Relaxed crystal structures

Pb2Pd(SeO3)2Cl2 (P21/c), relaxed in r2SCAN:
{"group": "P2_1/c", "cell": {"a": 8.355, "b": 5.284, "c": 13.144, "beta": 124.04}, "sites": [["Pb", "4e", 0.3365, 0.0591, 0.8064], ["Pd", "2a", 0, 0, 0], ["Se", "4e", 0.2894, 0.0371, 0.5258], ["Cl", "4e", 0.0593, 0.5844, 0.6903], ["O", "4e", 0.1723, 0.2003, 0.5807], ["O", "4e", 0.4309, 0.2347, 0.0242], ["O", "4e", 0.4391, 0.6153, 0.1621]]}

Pb2ScRuO6 (C2/m), relaxed in r2SCAN:
{"group": "C2/m", "cell": {"a": 9.758, "b": 5.664, "c": 5.711, "beta": 125.38}, "sites": [["Pb", "4i", 0.2486, 0, 0.7382], ["Sc", "2a", 0, 0, 0], ["Ru", "2d", 0, 0.5, 0.5], ["O", "4i", 0.2594, 0, 0.2016], ["O", "8j", 0.0337, 0.2576, 0.2942]]}

Pb2NiTeO6 (C2/m), relaxed in r2SCAN:
{"group": "C2/m", "cell": {"a": 9.737, "b": 5.626, "c": 5.687, "beta": 125.49}, "sites": [["Pb", "4i", 0.2493, 0, 0.7429], ["Ni", "2a", 0, 0, 0], ["Te", "2d", 0, 0.5, 0.5], ["O", "4i", 0.2595, 0, 0.2086], ["O", "8j", 0.0291, 0.2572, 0.2906]]}

Pb2ZnOsO6 (C2/m), relaxed in r2SCAN:
{"group": "C2/m", "cell": {"a": 9.677, "b": 5.615, "c": 5.702, "beta": 125.67}, "sites": [["Pb", "4i", 0.2502, 0, 0.7376], ["Zn", "2a", 0, 0, 0], ["Os", "2d", 0, 0.5, 0.5], ["O", "4i", 0.2618, 0, 0.1898], ["O", "8j", 0.0427, 0.2588, 0.3068]]}

Pb2GaOsO6 (C2/m), relaxed in r2SCAN:
{"group": "C2/m", "cell": {"a": 9.634, "b": 5.567, "c": 5.606, "beta": 125.59}, "sites": [["Pb", "4i", 0.2503, 0, 0.7449], ["Ga", "2a", 0, 0, 0], ["Os", "2d", 0, 0.5, 0.5], ["O", "4i", 0.2511, 0, 0.2052], ["O", "8j", 0.0261, 0.2517, 0.2779]]}

Pb2TiTcO6 (C2/m), relaxed in r2SCAN:
{"group": "C2/m", "cell": {"a": 9.7, "b": 5.594, "c": 5.617, "beta": 125.44}, "sites": [["Pb", "4i", 0.2504, 0, 0.7474], ["Ti", "2a", 0, 0, 0], ["Tc", "2d", 0, 0.5, 0.5], ["O", "4i", 0.2474, 0, 0.2105], ["O", "8j", 0.0197, 0.2481, 0.2671]]}

SrPbScOsO6 (Cm), relaxed in r2SCAN:
{"group": "Cm", "cell": {"a": 9.799, "b": 5.659, "c": 5.704, "beta": 125.42}, "sites": [["Pb", "2a", 0.249, 0, 0.735], ["Sr", "2a", 0.7511, 0, 0.2508], ["Sc", "2a", 0, 0, -0.0036], ["Os", "2a", 0.5008, 0, 0.4982], ["O", "2a", 0.2589, 0, 0.2041], ["O", "2a", 0.7425, 0, 0.7962], ["O", "4b", 0.0313, 0.2563, 0.2886], ["O", "4b", 0.9708, 0.2576, 0.7101]]}

NaPbTiOsO6 (Cm), relaxed in r2SCAN:
{"group": "Cm", "cell": {"a": 9.517, "b": 5.502, "c": 5.508, "beta": 125.38}, "sites": [["Pb", "2a", 0.249, 0, 0.738], ["Na", "2a", 0.749, 0, 0.2428], ["Ti", "2a", -0.0012, 0, -0.0098], ["Os", "2a", 0.4994, 0, 0.4909], ["O", "2a", 0.2501, 0, 0.206], ["O", "2a", 0.7485, 0, 0.7834], ["O", "4b", 0.0197, 0.2525, 0.2607], ["O", "4b", 0.979, 0.2492, 0.7181]]}

NaPbNbTcO6 (Cm), relaxed in r2SCAN:
{"group": "Cm", "cell": {"a": 9.664, "b": 5.597, "c": 5.601, "beta": 125.42}, "sites": [["Pb", "2a", 0.249, 0, 0.736], ["Na", "2a", 0.7488, 0, 0.2468], ["Nb", "2a", -0.0012, 0, -0.0083], ["Tc", "2a", 0.4999, 0, 0.4928], ["O", "2a", 0.2488, 0, 0.1941], ["O", "2a", 0.7508, 0, 0.8015], ["O", "4b", 0.0277, 0.2513, 0.2685], ["O", "4b", 0.972, 0.2478, 0.7142]]}

NaPbNbTcO6 (Cm), relaxed in HSE06:
{"group": "Cm", "cell": {"a": 9.643, "b": 5.582, "c": 5.584, "beta": 125.41}, "sites": [["Pb", "2a", 0.249, 0, 0.736], ["Na", "2a", 0.7488, 0, 0.245], ["Nb", "2a", -0.001, 0, -0.0085], ["Tc", "2a", 0.4998, 0, 0.4924], ["O", "2a", 0.2485, 0, 0.1981], ["O", "2a", 0.7513, 0, 0.7961], ["O", "4b", 0.0251, 0.2505, 0.2655], ["O", "4b", 0.9748, 0.2476, 0.7175]]}

KPbNbTcO6 (F-43m), relaxed in r2SCAN:
{"group": "F-43m", "cell": {"a": 7.977}, "sites": [["K", "4a", 0, 0, 0], ["Pb", "4b", 0.5, 0.5, 0.5], ["Nb", "4c", 0.25, 0.25, 0.25], ["Tc", "4d", 0.75, 0.75, 0.75], ["O", "24g", 0.0007, 0.25, 0.25]]}

KPbNbTcO6 (F-43m), relaxed in HSE06:
{"group": "F-43m", "cell": {"a": 7.953}, "sites": [["K", "4a", 0, 0, 0], ["Pb", "4b", 0.5, 0.5, 0.5], ["Nb", "4c", 0.25, 0.25, 0.25], ["Tc", "4d", 0.75, 0.75, 0.75], ["O", "24g", 0.0012, 0.25, 0.25]]}

KPbNbTcO6 (P4/nmm), relaxed in r2SCAN:
{"group": "P4/nmm", "origin": 2, "cell": {"a": 5.64, "c": 8}, "sites": [["K", "2a", 0.75, 0.25, 0], ["Pb", "2b", 0.75, 0.25, 0.5], ["Nb", "2c", 0.25, 0.25, 0.2415], ["Tc", "2c", 0.25, 0.25, 0.7502], ["O", "2c", 0.25, 0.25, 0.0023], ["O", "2c", 0.25, 0.25, 0.5013], ["O", "8j", 0.4992, 0.4992, 0.2565]]}

KPbNbTcO6 (P4mm), relaxed in r2SCAN:
{"group": "P4mm", "cell": {"a": 3.993, "c": 7.982}, "sites": [["K", "1a", 0, 0, 0], ["Pb", "1a", 0, 0, 0.5292], ["Nb", "1b", 0.5, 0.5, 0.2509], ["Tc", "1b", 0.5, 0.5, 0.7591], ["O", "1b", 0.5, 0.5, 0.0104], ["O", "1b", 0.5, 0.5, 0.5053], ["O", "2c", 0.5, 0, 0.2601], ["O", "2c", 0.5, 0, 0.7486]]}
